Relaxed structures from a DFT study of 4H-SiC (P63mc) with Ge on 0.781% of the Si sites (3.8×10²⁰ cm⁻³); periodic array of neutral dopants, site beside 4 C (hexagonal), at the undoped r2SCAN lattice

They can include metastable forms, forms that only their symmetry keeps from distorting, and reference structures, such as a clean host or a free molecule. Many lattices were held, and may come from another functional.

A doped cell (128 C, 1 Ge and 127 Si atoms), relaxed in r2SCAN on the undoped crystal's lattice:
256
Lattice="12.3113 0 0 -6.1556 10.6619 0 0 0 20.1545" pbc="T T T"
Si 0.001 0 0.001
Si 3.079 0 0.001
Si 6.155 0 0.001
Si 9.233 0 0.001
Si -1.539 2.666 0.001
Si 1.539 2.666 0.001
Si 4.617 2.665 0
Si 7.694 2.666 0.001
Si -3.078 5.331 0
Si 0 5.331 0
Si 3.077 5.33 0.001
Si 6.156 5.33 0.001
Si -4.616 7.996 0.001
Si -1.539 7.996 0
Si 1.538 7.996 0.001
Si 4.617 7.996 0.001
C 0 0 1.889
C 3.078 0 1.889
C 6.155 0 1.889
C 9.233 0 1.889
C -1.539 2.666 1.889
C 1.539 2.666 1.889
C 4.617 2.665 1.888
C 7.695 2.666 1.889
C -3.078 5.331 1.888
C 0 5.331 1.888
C 3.077 5.331 1.889
C 6.156 5.331 1.889
C -4.616 7.996 1.889
C -1.539 7.996 1.888
C 1.539 7.996 1.889
C 4.617 7.996 1.889
Si 0 1.777 2.52
Si 3.078 1.777 2.519
Si 6.156 1.777 2.519
Si 9.234 1.777 2.52
Si -1.539 4.443 2.52
Si 1.538 4.443 2.52
Si 4.617 4.442 2.519
Si 7.695 4.443 2.52
Si -3.077 7.108 2.52
Si 0 7.108 2.52
Si 3.078 7.108 2.52
Si 6.156 7.108 2.52
Si -4.617 9.773 2.52
Si -1.539 9.773 2.52
Si 1.539 9.773 2.52
Si 4.617 9.773 2.52
C 0 1.777 4.414
C 3.078 1.777 4.414
C 6.156 1.777 4.414
C 9.234 1.777 4.414
C -1.539 4.443 4.415
C 1.538 4.443 4.413
C 4.617 4.443 4.414
C 7.695 4.443 4.413
C -3.078 7.108 4.415
C 0 7.108 4.415
C 3.078 7.108 4.414
C 6.156 7.108 4.414
C -4.617 9.773 4.414
C -1.539 9.773 4.413
C 1.539 9.773 4.414
C 4.617 9.773 4.414
Si 0 0 5.038
Si 3.078 0 5.037
Si 6.155 0 5.037
Si 9.234 0 5.038
Si -1.539 2.666 5.038
Si 1.539 2.666 5.037
Si 4.617 2.665 5.037
Si 7.695 2.666 5.037
Si -3.078 5.331 5.039
Si 0 5.331 5.039
Si 3.077 5.331 5.037
Si 6.156 5.331 5.037
Si -4.617 7.996 5.038
Si -1.539 7.996 5.039
Si 1.539 7.996 5.038
Si 4.617 7.997 5.038
C 0.001 0 6.926
C 3.079 0 6.924
C 6.155 0 6.924
C 9.233 0 6.926
C -1.539 2.666 6.927
C 1.539 2.666 6.924
C 4.617 2.665 6.925
C 7.694 2.666 6.924
C -3.078 5.331 6.927
C 0 5.331 6.927
C 3.077 5.33 6.924
C 6.156 5.33 6.924
C -4.617 7.996 6.927
C -1.539 7.996 6.927
C 1.539 7.996 6.927
C 4.617 7.996 6.926
Si 1.541 0.89 7.553
Si 4.617 0.889 7.556
Si 7.692 0.89 7.553
Si 10.772 0.889 7.557
Si 0 3.554 7.557
Si 3.078 3.554 7.556
Si 6.155 3.554 7.556
Si 9.233 3.554 7.557
Si -1.539 6.219 7.558
Si 1.539 6.219 7.557
Si 4.617 6.217 7.553
Si 7.694 6.219 7.557
Si -3.078 8.885 7.557
Si 0 8.885 7.557
Si 3.078 8.885 7.557
Si 6.156 8.885 7.557
C 1.545 0.892 9.444
C 4.617 0.889 9.45
C 7.689 0.892 9.444
C 3.079 3.554 9.45
C 6.155 3.554 9.45
C 4.617 6.212 9.444
C 10.772 0.889 9.452
C 0 3.554 9.452
C 9.233 3.554 9.452
C -1.539 6.219 9.453
C 1.539 6.219 9.452
C 7.694 6.219 9.452
C -3.078 8.885 9.452
C 0 8.885 9.452
C 3.078 8.885 9.452
C 6.156 8.885 9.452
Si 0.01 0.006 10.065
Si 3.08 0.001 10.075
Si 6.154 0.001 10.075
Si 9.224 0.006 10.065
Si -1.539 2.665 10.077
Si 1.541 2.667 10.075
Si 4.617 2.665 10.075
Si 7.693 2.667 10.075
Si -3.078 5.331 10.077
Si 0 5.331 10.077
Si 3.078 5.329 10.075
Si 6.156 5.329 10.075
Si -4.617 7.996 10.077
Si -1.539 7.997 10.077
Si 1.539 7.996 10.077
Si 4.617 7.985 10.065
C 0.058 0.033 11.942
C 9.176 0.033 11.942
C 4.617 7.93 11.942
C 3.086 0.001 11.964
C 6.148 0.001 11.964
C -1.539 2.665 11.967
C 1.544 2.672 11.964
C 4.617 2.665 11.964
C 7.689 2.672 11.964
C -3.078 5.331 11.966
C 0.001 5.331 11.966
C 3.075 5.323 11.964
C 6.158 5.323 11.964
C -4.617 7.997 11.967
C -1.539 7.997 11.966
C 1.539 7.997 11.967
Si 0.01 1.788 12.596
Si 3.079 1.778 12.596
Si 6.154 1.778 12.596
Si 9.223 1.788 12.596
Si -1.539 4.443 12.597
Si 1.539 4.442 12.596
Si 4.617 4.441 12.596
Si 7.694 4.442 12.596
Si -3.077 7.108 12.597
Si -0.001 7.108 12.597
Si 3.074 7.094 12.596
Si 6.16 7.094 12.596
Si -4.602 9.777 12.596
Si -1.539 9.774 12.596
Si 1.525 9.777 12.596
Ge 4.617 9.773 12.599
C 0.001 1.777 14.492
C 3.078 1.777 14.492
C 6.155 1.777 14.492
C 9.233 1.777 14.492
C -1.539 4.443 14.492
C 1.539 4.442 14.492
C 4.617 4.442 14.492
C 7.694 4.442 14.492
C -3.077 7.108 14.492
C 0 7.108 14.492
C 3.078 7.108 14.492
C 6.155 7.108 14.492
C -4.617 9.774 14.492
C -1.539 9.774 14.492
C 1.539 9.774 14.492
C 4.617 9.773 14.566
Si 0.007 0.004 15.133
Si 3.078 0.001 15.117
Si 6.155 0.001 15.117
Si 9.227 0.004 15.133
Si -1.539 2.665 15.116
Si 1.54 2.666 15.117
Si 4.617 2.665 15.116
Si 7.694 2.666 15.117
Si -3.078 5.331 15.116
Si 0 5.331 15.116
Si 3.078 5.33 15.117
Si 6.155 5.33 15.117
Si -4.617 7.996 15.116
Si -1.539 7.997 15.116
Si 1.539 7.996 15.116
Si 4.617 7.989 15.133
C 0.005 0.003 17.016
C 3.078 0.001 17.006
C 6.156 0.001 17.006
C 9.229 0.003 17.016
C -1.539 2.665 17.005
C 1.539 2.665 17.006
C 4.617 2.665 17.005
C 7.694 2.665 17.006
C -3.078 5.331 17.005
C 0 5.331 17.005
C 3.078 5.331 17.006
C 6.155 5.331 17.006
C -4.617 7.996 17.005
C -1.539 7.996 17.005
C 1.539 7.996 17.005
C 4.617 7.991 17.016
Si 1.542 0.89 17.642
Si 4.617 0.888 17.636
Si 7.692 0.89 17.642
Si 10.772 0.89 17.64
Si 0 3.554 17.636
Si 3.078 3.554 17.636
Si 6.156 3.554 17.636
Si 9.233 3.554 17.636
Si -1.539 6.219 17.635
Si 1.539 6.219 17.636
Si 4.617 6.216 17.642
Si 7.694 6.219 17.636
Si -3.078 8.885 17.636
Si 0 8.885 17.636
Si 3.077 8.884 17.64
Si 6.157 8.884 17.64
C 1.541 0.889 19.534
C 4.617 0.889 19.531
C 7.693 0.889 19.534
C 10.772 0.889 19.534
C 0 3.554 19.531
C 3.078 3.554 19.531
C 6.156 3.554 19.531
C 9.233 3.554 19.531
C -1.539 6.219 19.53
C 1.539 6.219 19.531
C 4.617 6.218 19.534
C 7.694 6.219 19.531
C -3.078 8.885 19.531
C 0 8.885 19.531
C 3.077 8.885 19.534
C 6.156 8.885 19.534

A doped cell (128 C, 1 Ge and 127 Si atoms), relaxed in r2SCAN on the undoped crystal's lattice:
256
Lattice="12.3113 0 0 -6.1556 10.6619 0 0 0 20.1545" pbc="T T T"
Ge 0 0 0.007
Si 3.092 0.002 -0.001
Si 6.156 0 0
Si 9.22 0.002 -0.001
Si 1.547 2.677 -0.001
Si 4.618 2.666 -0.001
Si 7.694 2.666 -0.001
Si 10.764 2.677 -0.001
Si -3.078 5.331 0
Si 0 5.331 -0.001
Si 3.078 5.331 0
Si 6.156 5.33 -0.001
Si -1.538 7.996 -0.001
Si 1.538 7.996 -0.001
Si 4.611 7.984 -0.001
Si 7.7 7.984 -0.001
C 3.078 0 1.89
C 6.156 0 1.889
C 9.233 0 1.89
C -1.539 2.666 1.89
C 1.539 2.666 1.89
C 4.617 2.665 1.888
C 7.695 2.665 1.888
C -3.078 5.331 1.889
C 0 5.331 1.888
C 3.078 5.331 1.889
C 6.156 5.331 1.888
C -4.617 7.996 1.89
C -1.539 7.996 1.888
C 1.539 7.996 1.888
C 4.617 7.996 1.89
C 0 0 1.965
Si 0 1.785 2.537
Si 3.078 1.777 2.521
Si 6.156 1.777 2.519
Si 9.233 1.777 2.521
Si -1.539 4.443 2.521
Si 1.539 4.443 2.521
Si 4.617 4.442 2.519
Si 7.695 4.442 2.519
Si -3.077 7.108 2.521
Si 0 7.108 2.52
Si 3.077 7.108 2.521
Si 6.156 7.108 2.521
Si -4.61 9.77 2.537
Si -1.538 9.773 2.521
Si 1.538 9.773 2.521
Si 4.61 9.77 2.537
C 0 1.782 4.427
C 3.077 1.777 4.417
C 6.156 1.777 4.415
C 9.234 1.777 4.417
C -1.539 4.443 4.416
C 1.539 4.443 4.416
C 4.617 4.442 4.415
C 7.695 4.442 4.415
C -3.078 7.108 4.416
C 0 7.108 4.415
C 3.078 7.108 4.416
C 6.156 7.109 4.417
C -4.612 9.771 4.427
C -1.539 9.773 4.416
C 1.539 9.773 4.416
C 4.612 9.771 4.427
Si 0 0 5.042
Si 3.08 0 5.044
Si 6.156 0 5.039
Si 9.231 0 5.044
Si -1.54 2.667 5.044
Si 1.54 2.667 5.044
Si 4.617 2.666 5.039
Si 7.694 2.666 5.039
Si -3.078 5.331 5.039
Si 0 5.331 5.039
Si 3.078 5.331 5.039
Si 6.156 5.331 5.039
Si -4.616 7.994 5.044
Si -1.539 7.996 5.039
Si 1.539 7.996 5.039
Si 4.616 7.994 5.044
C 0 0 6.93
C 3.079 0.001 6.931
C 6.156 0 6.928
C 9.232 0.001 6.931
C -1.54 2.666 6.931
C 1.54 2.666 6.931
C 4.617 2.666 6.928
C 7.694 2.666 6.928
C -3.078 5.331 6.928
C 0 5.331 6.928
C 3.078 5.331 6.928
C 6.156 5.331 6.928
C -4.617 7.995 6.931
C -1.539 7.996 6.928
C 1.539 7.996 6.928
C 4.617 7.995 6.931
Si 1.539 0.889 7.56
Si 4.617 0.889 7.56
Si 7.694 0.889 7.56
Si 10.772 0.889 7.56
Si 0 3.554 7.559
Si 3.079 3.554 7.56
Si 6.156 3.554 7.558
Si 9.233 3.554 7.56
Si -1.539 6.219 7.558
Si 1.539 6.219 7.558
Si 4.617 6.219 7.56
Si 7.694 6.219 7.56
Si -3.078 8.885 7.559
Si 0 8.885 7.558
Si 3.078 8.885 7.559
Si 6.156 8.884 7.56
C 1.539 0.889 9.454
C 4.617 0.889 9.454
C 7.694 0.889 9.454
C 10.772 0.889 9.454
C 0 3.554 9.454
C 3.078 3.554 9.454
C 6.156 3.554 9.453
C 9.233 3.554 9.454
C -1.539 6.219 9.453
C 1.539 6.219 9.453
C 4.617 6.219 9.454
C 7.694 6.219 9.454
C -3.078 8.885 9.454
C 0 8.885 9.453
C 3.078 8.885 9.454
C 6.156 8.885 9.454
Si 0 0 10.077
Si 3.078 0 10.077
Si 6.156 0 10.077
Si 9.233 0 10.077
Si -1.539 2.666 10.077
Si 1.539 2.666 10.077
Si 4.617 2.666 10.077
Si 7.694 2.666 10.077
Si -3.078 5.331 10.077
Si 0 5.331 10.076
Si 3.078 5.331 10.077
Si 6.156 5.331 10.077
Si -4.617 7.996 10.077
Si -1.539 7.996 10.076
Si 1.539 7.996 10.076
Si 4.617 7.996 10.077
C 0 0 11.965
C 3.078 0 11.965
C 6.156 0 11.965
C 9.233 0 11.965
C -1.539 2.666 11.965
C 1.539 2.666 11.965
C 4.617 2.666 11.966
C 7.694 2.666 11.966
C -3.078 5.331 11.965
C 0 5.331 11.964
C 3.078 5.331 11.965
C 6.156 5.331 11.966
C -4.617 7.996 11.965
C -1.539 7.996 11.964
C 1.539 7.996 11.964
C 4.617 7.996 11.965
Si 0 1.777 12.597
Si 3.078 1.777 12.596
Si 6.156 1.777 12.597
Si 9.233 1.777 12.596
Si -1.539 4.443 12.595
Si 1.539 4.443 12.595
Si 4.617 4.443 12.597
Si 7.695 4.443 12.597
Si -3.077 7.108 12.595
Si 0 7.108 12.596
Si 3.077 7.108 12.595
Si 6.156 7.108 12.596
Si -4.617 9.774 12.597
Si -1.538 9.773 12.595
Si 1.538 9.773 12.595
Si 4.617 9.774 12.597
C 0 1.777 14.492
C 3.078 1.777 14.49
C 6.156 1.777 14.491
C 9.233 1.777 14.49
C -1.539 4.444 14.489
C 1.539 4.444 14.489
C 4.617 4.443 14.491
C 7.695 4.443 14.491
C -3.077 7.108 14.489
C 0 7.108 14.491
C 3.077 7.108 14.489
C 6.156 7.108 14.49
C -4.617 9.774 14.492
C -1.538 9.773 14.489
C 1.538 9.773 14.489
C 4.617 9.774 14.492
Si 0 0 15.118
Si 3.08 -0.001 15.112
Si 6.156 -0.001 15.114
Si 9.232 -0.001 15.112
Si -1.539 2.667 15.112
Si 1.539 2.667 15.112
Si 4.617 2.665 15.115
Si 7.695 2.665 15.115
Si -3.077 5.331 15.114
Si 0 5.331 15.114
Si 3.077 5.331 15.114
Si 6.156 5.331 15.115
Si -4.615 7.995 15.112
Si -1.539 7.996 15.114
Si 1.539 7.996 15.114
Si 4.615 7.995 15.112
C 0 0 17.013
C 6.156 -0.001 17.002
C -1.54 2.67 16.998
C 1.54 2.67 16.998
C 4.617 2.666 17.004
C 7.694 2.666 17.004
C -3.077 5.331 17.002
C 0 5.332 17.003
C 3.077 5.331 17.002
C 6.156 5.331 17.004
C -4.614 7.993 16.998
C -1.538 7.996 17.003
C 1.538 7.996 17.003
C 4.614 7.993 16.998
C -3.074 10.661 16.998
C 3.074 10.661 16.998
Si 1.549 0.894 17.624
Si 4.618 0.888 17.634
Si 7.693 0.888 17.634
Si 10.763 0.894 17.624
Si 0 3.554 17.632
Si 3.078 3.556 17.634
Si 6.156 3.554 17.635
Si 9.233 3.556 17.634
Si -1.539 6.219 17.634
Si 1.539 6.219 17.634
Si 4.616 6.218 17.634
Si 7.696 6.218 17.634
Si -3.078 8.885 17.632
Si 0 8.885 17.634
Si 3.078 8.885 17.632
Si 6.156 8.874 17.624
C 1.595 0.921 19.508
C 4.624 0.889 19.529
C 7.687 0.889 19.529
C 10.716 0.921 19.508
C 0 3.553 19.529
C 3.082 3.56 19.529
C 6.156 3.554 19.53
C 9.229 3.56 19.529
C -1.539 6.219 19.53
C 1.539 6.219 19.53
C 4.613 6.213 19.529
C 7.698 6.213 19.529
C 6.156 8.82 19.508
C -3.078 8.885 19.529
C 0 8.885 19.53
C 3.078 8.885 19.529
